Relaxed structures from a DFT study of a Ge vacancy near the interface of SiO2 on Si0.75Ge0.25(001) strained to Si

They can include metastable forms and reference structures, such as a clean host or a free molecule. Learned potentials proposed many of the starting structures, and made any amorphous part.

A periodic cell (Ge19H6O69Si113, charge -4), relaxed in r2SCAN:
207
Lattice="10.8886 0 0 0 10.8886 0 0.5327 0.1803 30.2467" pbc="T T T"
O 2.834 8.21 0.092
O 8.356 2.713 0.203
Si 1.687 7.127 0.611
Si 3.948 9.314 0.648
Si 1.329 1.306 0.747
Si 4.418 4.117 0.662
Si 7.28 1.586 0.774
Si 7.491 7.391 0.795
Si 9.165 9.107 0.761
Si 9.454 3.767 0.867
Si 2.824 5.422 1.833
Si 5.592 8.209 1.938
Si 2.851 0.028 1.981
Si 5.711 2.777 2.05
Si 8.349 5.514 1.973
Si 0.109 8.211 1.968
Si 8.307 10.848 2.086
Si 0.056 2.593 2.19
Si 4.204 6.787 3.246
Si 4.239 1.414 3.311
Si 1.53 4.06 3.3
Si 7.035 4.137 3.4
Si 9.717 6.813 3.372
Si 1.497 9.538 3.351
Si 6.879 9.543 3.402
Si 9.61 1.273 3.529
Si 2.885 8.154 4.647
Si 2.904 2.762 4.68
Ge 0.149 5.394 4.741
Ge 5.521 5.415 4.718
Si 8.312 8.179 4.686
Si 8.316 2.746 4.779
Ge 0.129 10.803 4.836
Ge 5.52 10.896 4.773
Ge 1.553 1.397 6.115
Ge 1.548 6.813 6.131
Ge 6.946 6.817 6.101
Si 4.17 9.479 6.128
Ge 6.946 1.388 6.182
Si 4.201 4.047 6.174
Si 9.674 4.042 6.17
Si 9.617 9.451 6.192
Si 0.157 2.714 7.52
Si 2.876 5.419 7.543
Si 8.289 5.405 7.476
Si 11.003 8.123 7.532
Si 5.556 8.16 7.49
Si 2.861 10.862 7.493
Si 8.302 10.851 7.548
Si 5.553 2.717 7.561
Si 1.494 9.521 8.848
Si 4.207 1.311 8.883
Si 9.681 1.358 8.871
Si 1.515 4.044 8.897
Si 6.969 4.06 8.88
Si 4.209 6.829 8.886
Si 9.609 6.759 8.853
Si 6.932 9.46 8.881
Si 2.898 2.693 10.246
Si 8.363 2.728 10.245
Ge 10.925 5.36 10.246
Si 2.862 8.23 10.24
Ge 5.575 5.422 10.256
Si 8.288 8.107 10.253
Ge 5.529 10.773 10.287
Ge 11.001 10.838 10.28
Ge 1.41 6.869 11.53
Ge 6.993 1.316 11.572
Si 4.231 4.034 11.642
Ge 1.558 1.33 11.676
Ge 6.964 6.764 11.741
Si 9.608 9.45 11.65
Si 9.626 4.037 11.775
Si 4.184 9.45 11.802
Si 2.779 5.482 12.812
Si 5.713 2.717 12.951
Si 10.946 8.136 13.048
Si 8.255 10.775 13.005
Si 11.085 2.689 13.064
Si 8.228 5.339 13.208
Si 5.505 8.01 13.172
Si 2.903 10.917 13.181
Si 9.703 1.212 14.287
Si 1.633 4.136 14.301
Si 4.316 1.583 14.413
Si 4.13 6.463 14.425
Si 1.491 9.42 14.416
Si 6.862 9.482 14.444
Si 9.578 6.823 14.487
Si 6.785 4.025 14.6
Si 3.926 3.902 15.181
Si 8.419 2.627 15.621
Ge 11.094 5.442 15.717
Si 2.887 8.021 15.715
Si 11.055 10.827 15.737
Ge 5.567 0.096 15.85
Si 8.224 8.206 15.889
O 1.229 1.055 16.393
Si 10.103 3.663 16.909
Si 7.318 1.203 17.1
Si 1.744 6.556 17.141
Si 4.029 9.563 17.054
Si 9.417 9.798 17.131
Ge 6.724 6.992 17.39
Si 0.953 2.205 17.51
Si 3.486 4.04 17.451
H 2.994 10.421 17.706
O 8.365 10.953 17.676
O 2.789 5.479 17.811
O 2.391 2.883 17.92
H 9.602 4.08 18.238
O 4.849 3.944 18.349
O 6.761 2.078 18.381
O 1.009 7.269 18.418
O 9.939 9.048 18.513
Si 5.452 8.564 18.587
O 0.331 1.358 18.781
Si 6.219 3.444 19.05
O 7.413 4.53 19.193
O 9.515 6.441 19.191
Si 10.544 7.694 19.168
Si 7.889 6.12 19.324
O 5.931 9.898 19.502
O 4.755 7.593 19.774
Si 10.881 1.28 20.337
O 5.779 3.089 20.572
O 9.286 1.204 20.7
O 10.988 8.122 20.686
O 0.642 10.793 20.933
O 0.594 2.612 21.015
O 7.732 6.367 20.981
Si 5.61 10.428 20.98
O 4.579 0.784 21.077
O 3.204 2.978 21.271
Si 4.567 7.699 21.362
Si 4.672 2.352 21.459
O 1.562 4.991 21.648
Si 10.88 9.456 21.579
O 6.987 10.965 21.638
O 3.034 7.296 21.728
Si 8.558 0.291 21.83
Si 1.74 3.371 21.835
O 4.936 9.213 21.837
O 9.303 9.742 21.861
O 5.493 6.684 22.222
Si 7.004 6.137 22.389
Si 2.314 6.108 22.543
O 6.984 4.573 22.863
O 5.18 2.565 22.994
O 0.744 9.214 22.991
O 8.754 1.001 23.271
O 1.514 2.894 23.364
O 3.443 5.272 23.355
O 1.32 6.735 23.649
O 7.682 6.976 23.617
Si 6.192 3.526 23.813
H 1.99 3.325 24.081
Si 0.645 8.109 24.158
O 10.002 7.789 24.482
Si 8.097 1.237 24.717
O 7.189 2.578 24.666
O 5.335 4.392 24.886
Si 3.919 5.154 24.881
Si 8.573 7.24 24.935
O 7.207 10.821 25.146
O 4.054 6.615 25.542
O 1.359 8.66 25.481
O 2.753 4.251 25.566
O 9.326 1.484 25.739
O 8.75 5.842 25.75
O 7.951 8.384 25.913
O 5.442 8.865 25.955
H 2.846 10.619 26.052
Si 6.891 9.587 26.163
O 0.765 2.725 26.394
Si 2.143 9.473 26.64
Si 4.545 7.692 26.652
Si 10.161 2.268 26.877
Si 2.04 3.601 26.868
O 9.358 3.641 27.209
Si 8.981 5.223 27.234
O 3.239 8.429 27.262
O 3.129 2.644 27.572
O 5.295 4.178 27.639
O 1.087 10.011 27.733
O 6.936 10.217 27.653
O 1.628 4.815 27.831
O 5.396 6.855 27.752
O 10.195 6.055 27.932
O 5.377 1.463 27.953
O 7.598 5.395 28.037
O 10.349 1.216 28.09
Si 4.585 2.841 28.255
Si 6.019 5.468 28.34
Si 6.161 0.262 28.741
Si 0.584 5.562 28.824
Si 11.049 10.809 28.806
O 9.961 9.785 29.418
O 1.395 6.77 29.509
O 5.11 10.22 29.538
H 7.715 7.313 29.611
O 7.233 0.984 29.689
O 4.453 3.134 29.83
O 10.919 4.476 29.861
O 5.765 5.379 29.932
O 1.047 0.409 30.044
H 2.389 2.477 30.05

A periodic cell (Ge19H6O69Si113, charge -3, net moment 1 μB), relaxed in r2SCAN:
207
Lattice="10.8886 0 0 0 10.8886 0 0.5327 0.1803 30.2467" pbc="T T T"
O 2.839 8.21 0.113
O 8.356 2.717 0.213
Si 1.687 7.123 0.604
Si 3.953 9.321 0.643
Si 1.325 1.296 0.727
Si 4.424 4.117 0.651
Si 7.282 1.583 0.765
Si 7.49 7.392 0.778
Si 9.17 9.108 0.756
Si 9.461 3.776 0.852
Si 2.833 5.425 1.833
Si 5.602 8.214 1.934
Si 2.856 0.04 1.974
Si 5.717 2.78 2.047
Si 8.354 5.524 1.964
Si 0.119 8.216 1.966
Si 8.317 10.856 2.084
Si 0.067 2.603 2.175
Si 4.221 6.789 3.246
Si 4.247 1.415 3.31
Si 1.532 4.07 3.297
Si 1.502 9.553 3.345
Si 7.038 4.152 3.392
Si 9.726 6.816 3.367
Si 6.883 9.554 3.397
Si 9.628 1.283 3.52
Si 2.898 8.171 4.642
Si 2.912 2.773 4.676
Ge 0.163 5.408 4.738
Ge 5.549 5.443 4.721
Si 8.326 8.193 4.681
Si 8.333 2.763 4.771
Ge 0.149 10.826 4.833
Ge 5.534 10.911 4.771
Ge 1.565 1.415 6.12
Si 4.214 4.073 6.147
Ge 1.561 6.83 6.118
Ge 6.97 6.841 6.11
Si 4.185 9.498 6.126
Ge 6.957 1.41 6.167
Si 9.688 4.063 6.167
Si 9.633 9.473 6.175
Si 0.17 2.737 7.526
Si 5.567 2.75 7.539
Si 2.893 5.439 7.526
Si 8.321 5.434 7.491
Si 0.134 8.149 7.515
Si 5.576 8.185 7.499
Si 2.879 10.885 7.499
Si 8.319 10.879 7.529
Si 1.507 9.534 8.842
Si 4.224 1.358 8.87
Si 9.689 1.375 8.867
Si 1.535 4.075 8.892
Si 6.973 4.086 8.87
Si 4.23 6.831 8.88
Si 9.657 6.792 8.863
Si 6.952 9.509 8.875
Si 2.912 2.728 10.248
Si 8.36 2.751 10.228
Si 2.881 8.232 10.222
Si 8.32 8.153 10.234
Ge 5.592 5.437 10.268
Ge 11.003 5.419 10.264
Ge 5.566 10.857 10.267
Ge 11.016 10.856 10.268
Ge 7.006 1.376 11.614
Ge 1.508 6.877 11.609
Ge 1.561 1.353 11.66
Si 4.24 4.055 11.666
Si 9.644 4.077 11.702
Ge 6.982 6.825 11.704
Si 4.211 9.504 11.706
Si 9.636 9.477 11.654
Si 2.91 5.513 12.948
Si 5.667 2.741 13.022
Si 11.044 2.709 13.007
Si 8.283 10.816 13.012
Si 8.283 5.404 13.133
Si 5.534 8.126 13.091
Si 10.979 8.159 13.055
Si 2.892 10.871 13.115
Si 1.544 4.151 14.242
Si 9.691 1.28 14.302
Si 4.312 1.411 14.388
Si 1.51 9.44 14.429
Si 6.903 9.502 14.429
Si 6.835 4.144 14.513
Si 4.356 6.602 14.451
Si 9.603 6.844 14.475
Si 3.507 3.412 15.238
Si 8.374 2.696 15.652
Ge 11.081 5.445 15.722
Si 2.948 8.041 15.722
Si 11.063 10.872 15.744
Si 8.229 8.2 15.874
Ge 5.592 10.93 15.872
O 1.214 1.084 16.455
Si 10.077 3.691 16.941
Si 7.308 1.209 17.109
Si 1.771 6.544 17.106
Si 4.037 9.571 17.107
Si 9.427 9.797 17.105
Ge 6.721 6.995 17.383
Si 3.391 3.92 17.487
Si 0.877 2.199 17.595
O 8.375 10.96 17.638
O 2.808 5.428 17.719
H 3.026 10.479 17.726
O 2.275 2.876 18.137
O 4.835 3.86 18.24
H 9.578 4.134 18.259
O 6.766 2.054 18.411
O 1.022 7.226 18.392
O 9.968 9.031 18.465
Si 5.477 8.562 18.618
O 11.078 1.328 18.801
Si 6.185 3.433 19.033
Si 10.555 7.675 19.139
O 7.363 4.537 19.168
O 9.508 6.437 19.172
Si 7.878 6.121 19.32
O 5.968 9.879 19.544
O 4.772 7.574 19.78
Si 10.808 1.264 20.373
O 5.693 3.126 20.545
O 9.221 1.177 20.747
O 10.996 8.115 20.653
O 0.6 10.787 20.949
O 0.536 2.603 21.018
O 7.733 6.345 20.978
Si 5.597 10.411 21.013
O 4.58 0.778 21.06
O 3.15 2.929 21.308
Si 4.555 7.679 21.367
Si 4.637 2.343 21.458
Si 10.86 9.428 21.573
O 1.537 4.971 21.652
O 3.024 7.257 21.71
O 6.954 10.927 21.727
Si 1.687 3.349 21.849
O 4.885 9.202 21.843
Si 8.531 0.238 21.878
O 9.277 9.689 21.856
O 5.495 6.681 22.229
Si 7.003 6.123 22.388
Si 2.305 6.081 22.542
O 6.979 4.557 22.856
O 5.178 2.549 22.98
O 0.732 9.18 22.977
O 8.781 0.93 23.318
O 3.441 5.245 23.345
O 1.435 2.892 23.38
O 7.686 6.958 23.614
O 1.328 6.716 23.66
Si 6.19 3.506 23.803
H 1.935 3.307 24.09
Si 0.644 8.09 24.157
O 10.005 7.768 24.494
O 7.194 2.557 24.647
Si 8.094 1.215 24.739
O 5.333 4.365 24.883
Si 3.918 5.131 24.871
Si 8.571 7.224 24.934
O 7.188 10.813 25.17
O 4.056 6.591 25.537
O 1.357 8.663 25.473
O 2.75 4.231 25.559
O 9.308 1.472 25.776
O 8.743 5.825 25.751
O 7.943 8.365 25.913
O 5.432 8.851 25.961
H 2.854 10.61 26.068
Si 6.883 9.566 26.169
O 0.763 2.714 26.408
Si 4.536 7.673 26.646
Si 2.143 9.46 26.638
Si 10.158 2.262 26.894
Si 2.043 3.591 26.864
O 9.362 3.638 27.232
Si 8.982 5.218 27.235
O 3.228 8.405 27.261
O 3.133 2.638 27.575
O 5.306 4.169 27.643
O 1.089 9.998 27.74
O 6.935 10.19 27.665
O 1.64 4.811 27.827
O 5.39 6.846 27.754
O 10.199 6.057 27.927
O 5.386 1.46 27.955
O 7.606 5.398 28.05
O 10.357 1.215 28.115
Si 4.59 2.835 28.252
Si 6.024 5.465 28.336
Si 6.167 0.254 28.734
Si 0.592 5.562 28.808
Si 11.049 10.795 28.805
O 9.954 9.771 29.415
O 1.398 6.769 29.507
O 5.109 10.225 29.539
H 7.725 7.326 29.592
O 7.239 0.973 29.69
O 4.452 3.13 29.832
O 10.928 4.479 29.853
O 5.772 5.379 29.932
H 2.379 2.446 30.006
O 1.033 0.373 30.068

A periodic cell (Ge19H6O69Si113, charge -2), relaxed in r2SCAN:
207
Lattice="10.8886 0 0 0 10.8886 0 0.5327 0.1803 30.2467" pbc="T T T"
O 2.815 8.177 0.147
O 8.332 2.681 0.249
Si 4.387 4.11 0.643
Si 1.66 7.085 0.615
Si 3.933 9.301 0.634
Si 1.27 1.269 0.723
Si 9.136 9.085 0.739
Si 7.242 1.55 0.773
Si 7.45 7.356 0.767
Si 9.44 3.75 0.858
Si 2.801 5.392 1.862
Si 5.571 8.175 1.947
Si 5.664 2.745 2.049
Si 8.308 5.493 1.974
Si 0.081 8.177 1.968
Si 2.806 10.894 1.974
Si 8.276 10.818 2.094
Si 10.923 2.575 2.201
Si 4.2 1.371 3.324
Si 1.494 4.037 3.333
Si 4.194 6.744 3.271
Si 6.985 4.11 3.404
Si 9.688 6.774 3.379
Si 1.456 9.515 3.354
Si 6.845 9.514 3.415
Si 9.596 1.235 3.531
Si 2.864 2.717 4.717
Si 2.85 8.127 4.663
Si 8.281 8.143 4.716
Si 8.288 2.708 4.787
Ge 0.119 5.37 4.767
Ge 5.51 5.393 4.754
Ge 5.489 10.868 4.791
Ge 0.103 10.772 4.855
Ge 1.514 6.788 6.146
Ge 6.93 6.78 6.144
Si 4.138 9.449 6.145
Ge 1.508 1.348 6.156
Ge 6.913 1.356 6.191
Si 4.169 4.02 6.182
Si 9.644 4.006 6.184
Si 9.591 9.421 6.21
Si 8.279 5.366 7.526
Si 5.518 8.122 7.521
Si 2.825 10.816 7.537
Si 5.528 2.691 7.575
Si 10.995 2.669 7.561
Si 2.831 5.385 7.557
Si 10.976 8.094 7.56
Si 8.266 10.819 7.567
Si 4.17 1.296 8.895
Si 9.625 1.31 8.922
Si 1.472 4.009 8.921
Si 6.934 4.022 8.917
Si 9.614 6.718 8.902
Si 4.176 6.766 8.913
Si 6.891 9.435 8.899
Si 1.458 9.466 8.902
Si 2.861 2.67 10.274
Si 8.288 2.675 10.306
Ge 10.935 5.324 10.313
Ge 5.545 5.378 10.297
Si 2.823 8.135 10.28
Si 8.255 8.071 10.259
Ge 5.49 10.772 10.28
Ge 10.97 10.803 10.318
Ge 1.519 1.319 11.698
Ge 6.902 1.268 11.653
Si 4.214 3.982 11.693
Ge 1.458 6.748 11.664
Si 4.136 9.447 11.742
Si 9.579 9.388 11.658
Si 9.585 3.992 11.786
Ge 6.918 6.748 11.758
Si 2.874 5.386 13.01
Si 10.89 8.035 13.048
Si 8.223 10.722 13.016
Si 5.537 2.589 13.073
Si 11.045 2.672 13.091
Si 5.51 8.123 13.118
Si 2.813 10.808 13.149
Si 8.213 5.333 13.207
Si 9.659 1.169 14.256
Si 1.548 4.086 14.41
Si 1.386 9.364 14.364
Si 4.166 1.323 14.527
Si 6.91 3.828 14.536
Si 9.576 6.729 14.525
Si 4.08 6.817 14.458
Si 6.873 9.464 14.496
O 4.906 5.948 15.591
Si 8.469 2.518 15.699
Si 10.937 10.715 15.663
Si 3.199 3.083 15.806
Si 2.657 8.056 15.804
Ge 11.153 5.506 15.85
Si 8.24 8.135 15.869
Ge 5.571 10.884 15.954
Si 5.189 4.413 16.066
O 1.14 0.868 16.326
Si 10.168 3.623 16.909
Si 3.978 9.485 17.101
Si 9.434 9.678 17.13
Si 7.363 1.113 17.2
O 2.525 2.703 17.299
Si 2.006 6.332 17.334
Si 0.999 2.092 17.382
O 5.641 4.188 17.624
Ge 6.971 7.065 17.586
O 8.402 10.835 17.719
H 3.101 10.419 17.87
H 9.674 3.929 18.27
O 10.111 8.935 18.428
O 6.951 2.054 18.491
O 1.234 7.176 18.564
Si 5.483 8.537 18.594
O 0.561 1.398 18.795
Si 6.468 3.565 18.87
Si 10.757 7.666 19.22
O 7.691 4.533 19.326
O 9.735 6.406 19.33
O 5.942 9.944 19.385
Si 8.119 6.135 19.45
O 4.877 7.597 19.833
O 5.476 3.432 20.142
Si 10.95 1.381 20.322
O 9.338 1.274 20.599
O 11.144 8.233 20.704
O 4.656 0.973 20.786
Si 5.628 10.572 20.829
O 0.538 2.776 20.965
O 7.827 6.476 21.047
O 0.69 10.923 21.001
Si 4.648 2.539 21.189
O 3.129 3.039 21.222
Si 4.642 7.841 21.403
O 7.012 0.201 21.483
O 1.59 5.141 21.601
Si 10.912 9.558 21.58
Si 8.584 0.351 21.709
O 4.926 9.411 21.741
O 9.306 9.79 21.708
Si 1.698 3.514 21.791
O 3.115 7.423 21.76
O 5.603 6.919 22.331
Si 2.356 6.226 22.522
Si 7.086 6.286 22.452
O 5.311 2.71 22.667
O 7.024 4.719 22.894
O 0.651 9.326 23.05
O 8.776 0.983 23.192
O 1.433 3.052 23.317
O 3.463 5.346 23.323
O 1.369 6.852 23.634
Si 6.209 3.57 23.689
O 7.832 7.089 23.656
H 1.922 3.456 24.04
Si 0.7 8.205 24.197
O 7.163 2.558 24.522
Si 8.089 1.236 24.621
O 10.126 7.812 24.71
O 5.282 4.292 24.814
Si 3.92 5.145 24.844
Si 8.653 7.288 25.022
O 7.213 10.822 25.099
O 1.524 8.798 25.439
O 2.72 4.275 25.527
O 4.109 6.571 25.568
O 9.294 1.51 25.672
O 8.728 5.856 25.799
O 5.466 8.849 25.93
O 7.993 8.422 25.984
Si 6.899 9.605 26.136
H 2.951 10.707 26.279
O 0.752 2.705 26.357
Si 4.585 7.678 26.647
Si 2.225 9.505 26.702
Si 10.144 2.245 26.822
Si 2.018 3.598 26.815
O 9.365 3.619 27.219
Si 8.969 5.196 27.255
O 3.29 8.409 27.295
O 3.107 2.651 27.535
O 5.273 4.188 27.64
O 6.905 10.25 27.627
O 1.599 4.789 27.811
O 5.446 6.867 27.768
O 1.102 9.94 27.79
O 10.329 1.158 28.02
O 5.342 1.474 27.979
O 10.166 6.035 27.981
O 7.6 5.333 28.094
Si 4.547 2.855 28.236
Si 6.018 5.462 28.344
Si 6.13 0.261 28.723
Si 0.573 5.524 28.816
Si 11.008 10.769 28.777
O 9.907 9.75 29.403
O 1.388 6.724 29.522
O 5.094 10.202 29.537
H 7.693 7.304 29.579
O 7.205 0.954 29.698
O 4.386 3.15 29.82
O 10.927 4.438 29.876
O 5.74 5.377 29.944
H 2.353 2.411 30.011
O 0.931 0.387 30.071

A periodic cell (Ge19H6O69Si113, charge -1, net moment 1 μB), relaxed in r2SCAN:
207
Lattice="10.8886 0 0 0 10.8886 0 0.5327 0.1803 30.2467" pbc="T T T"
O 2.813 8.17 0.154
O 8.331 2.675 0.255
Si 4.384 4.109 0.642
Si 1.657 7.078 0.61
Si 3.931 9.297 0.631
Si 1.262 1.26 0.716
Si 9.132 9.079 0.735
Si 7.24 1.545 0.771
Si 7.445 7.347 0.76
Si 9.441 3.747 0.851
Si 2.8 5.389 1.864
Si 5.572 8.169 1.945
Si 5.661 2.74 2.046
Si 8.307 5.489 1.971
Si 0.081 8.172 1.965
Si 2.802 10.89 1.971
Si 8.276 10.815 2.094
Si 0.039 2.576 2.199
Si 4.2 1.363 3.322
Si 1.495 4.035 3.335
Si 4.197 6.737 3.272
Si 6.984 4.104 3.4
Si 9.689 6.766 3.377
Si 1.455 9.51 3.351
Si 6.845 9.509 3.413
Si 9.603 1.229 3.526
Si 2.866 2.711 4.719
Si 2.852 8.123 4.663
Si 8.283 8.136 4.718
Si 8.293 2.701 4.784
Ge 0.122 5.368 4.769
Ge 5.515 5.388 4.754
Ge 5.491 10.864 4.789
Ge 0.107 10.767 4.854
Ge 1.518 6.783 6.145
Ge 6.934 6.772 6.145
Si 4.142 9.444 6.142
Ge 1.512 1.341 6.155
Ge 6.918 1.349 6.186
Si 4.175 4.015 6.179
Si 9.649 4 6.181
Si 9.596 9.416 6.207
Si 8.288 5.36 7.528
Si 5.523 8.114 7.519
Si 2.831 10.811 7.537
Si 5.536 2.685 7.572
Si 11.001 2.663 7.56
Si 2.837 5.381 7.556
Si 10.983 8.09 7.558
Si 8.271 10.815 7.563
Si 4.179 1.292 8.893
Si 9.631 1.303 8.919
Si 1.48 4.003 8.918
Si 6.941 4.015 8.917
Si 9.627 6.711 8.902
Si 4.182 6.76 8.913
Si 6.897 9.428 8.894
Si 1.464 9.459 8.901
Si 2.869 2.666 10.271
Si 8.297 2.666 10.304
Ge 10.952 5.32 10.315
Ge 5.552 5.371 10.295
Si 2.828 8.129 10.281
Si 8.262 8.064 10.251
Ge 5.499 10.766 10.276
Ge 10.977 10.797 10.314
Ge 6.912 1.256 11.649
Si 9.586 9.378 11.648
Ge 1.527 1.313 11.691
Si 4.221 3.976 11.692
Ge 1.478 6.736 11.674
Ge 6.928 6.741 11.749
Si 4.141 9.446 11.735
Si 9.598 3.983 11.778
Si 2.901 5.381 13.029
Si 10.895 8.026 13.04
Si 8.236 10.714 13.01
Si 5.543 2.577 13.065
Si 11.06 2.669 13.085
Si 5.515 8.115 13.104
Si 2.82 10.807 13.144
Si 8.218 5.319 13.192
Si 9.669 1.17 14.245
Si 1.561 4.081 14.411
Si 1.391 9.357 14.35
Si 4.169 1.325 14.525
Si 6.914 3.817 14.52
Si 9.594 6.697 14.514
Si 4.117 6.817 14.476
Si 6.862 9.461 14.48
O 4.982 5.995 15.632
Si 10.941 10.709 15.646
Si 8.474 2.511 15.689
Si 3.208 3.089 15.816
Si 2.649 8.038 15.792
Si 8.242 8.113 15.831
Ge 11.166 5.493 15.858
Ge 5.57 10.88 15.947
Si 5.208 4.43 16.059
O 1.136 0.842 16.346
Si 10.175 3.608 16.906
Si 3.939 9.502 17.069
Si 9.434 9.67 17.122
Si 7.363 1.108 17.184
O 2.53 2.69 17.301
Si 2.016 6.324 17.337
Si 1.004 2.077 17.39
O 5.724 4.285 17.611
Ge 7.08 7.253 17.718
O 8.392 10.819 17.71
H 3.071 10.432 17.85
H 9.682 3.914 18.266
O 10.1 8.914 18.416
O 6.935 2.06 18.462
O 1.244 7.172 18.565
Si 5.38 8.581 18.621
O 0.559 1.393 18.803
Si 6.477 3.572 18.858
Si 10.775 7.67 19.227
O 7.718 4.519 19.326
O 9.747 6.407 19.342
O 5.9 9.964 19.383
Si 8.155 6.092 19.498
O 4.829 7.612 19.844
O 5.472 3.448 20.114
Si 10.949 1.392 20.333
O 9.335 1.284 20.6
O 11.152 8.251 20.7
O 4.646 0.997 20.781
Si 5.611 10.596 20.838
O 0.536 2.795 20.955
O 0.689 10.936 21.016
O 7.823 6.478 21.055
Si 4.641 2.566 21.177
O 3.126 3.077 21.196
Si 4.619 7.858 21.426
O 7.009 0.208 21.462
O 1.575 5.159 21.613
Si 10.91 9.569 21.589
Si 8.581 0.356 21.708
O 4.913 9.429 21.743
O 9.3 9.793 21.692
Si 1.695 3.531 21.788
O 3.098 7.44 21.787
O 5.602 6.936 22.325
Si 2.342 6.235 22.545
Si 7.08 6.297 22.472
O 5.309 2.735 22.647
O 7.021 4.73 22.898
O 0.64 9.326 23.057
O 8.766 0.977 23.192
O 1.446 3.043 23.306
O 3.459 5.353 23.329
Si 6.204 3.576 23.69
O 1.358 6.857 23.658
O 7.832 7.104 23.66
H 1.926 3.441 24.038
Si 0.692 8.215 24.216
O 7.154 2.556 24.511
Si 8.079 1.231 24.622
O 10.119 7.824 24.727
O 5.277 4.295 24.814
Si 3.912 5.143 24.852
Si 8.648 7.295 25.036
O 7.198 10.819 25.094
O 1.522 8.82 25.445
O 2.714 4.263 25.522
O 4.097 6.568 25.577
O 9.281 1.506 25.674
O 8.719 5.857 25.799
O 5.453 8.848 25.93
O 7.979 8.423 25.993
Si 6.885 9.606 26.137
H 2.956 10.714 26.303
O 0.742 2.697 26.355
Si 4.575 7.678 26.654
Si 2.224 9.513 26.716
Si 10.134 2.241 26.823
Si 2.007 3.591 26.812
O 9.359 3.617 27.218
Si 8.96 5.193 27.256
O 3.282 8.408 27.304
O 3.096 2.648 27.539
O 5.258 4.191 27.642
O 6.894 10.254 27.625
O 1.59 4.79 27.799
O 5.441 6.869 27.772
O 1.099 9.943 27.805
O 10.318 1.155 28.024
O 5.335 1.479 27.984
O 10.155 6.034 27.984
O 7.591 5.328 28.094
Si 4.535 2.857 28.239
Si 6.01 5.461 28.344
Si 6.122 0.262 28.722
Si 0.568 5.521 28.809
Si 10.994 10.766 28.781
O 9.893 9.741 29.4
O 1.385 6.718 29.52
O 5.088 10.2 29.536
H 7.693 7.298 29.571
O 7.201 0.947 29.7
O 4.373 3.152 29.823
O 10.928 4.431 29.87
O 5.737 5.376 29.946
H 2.346 2.386 29.99
O 0.9 0.379 30.09
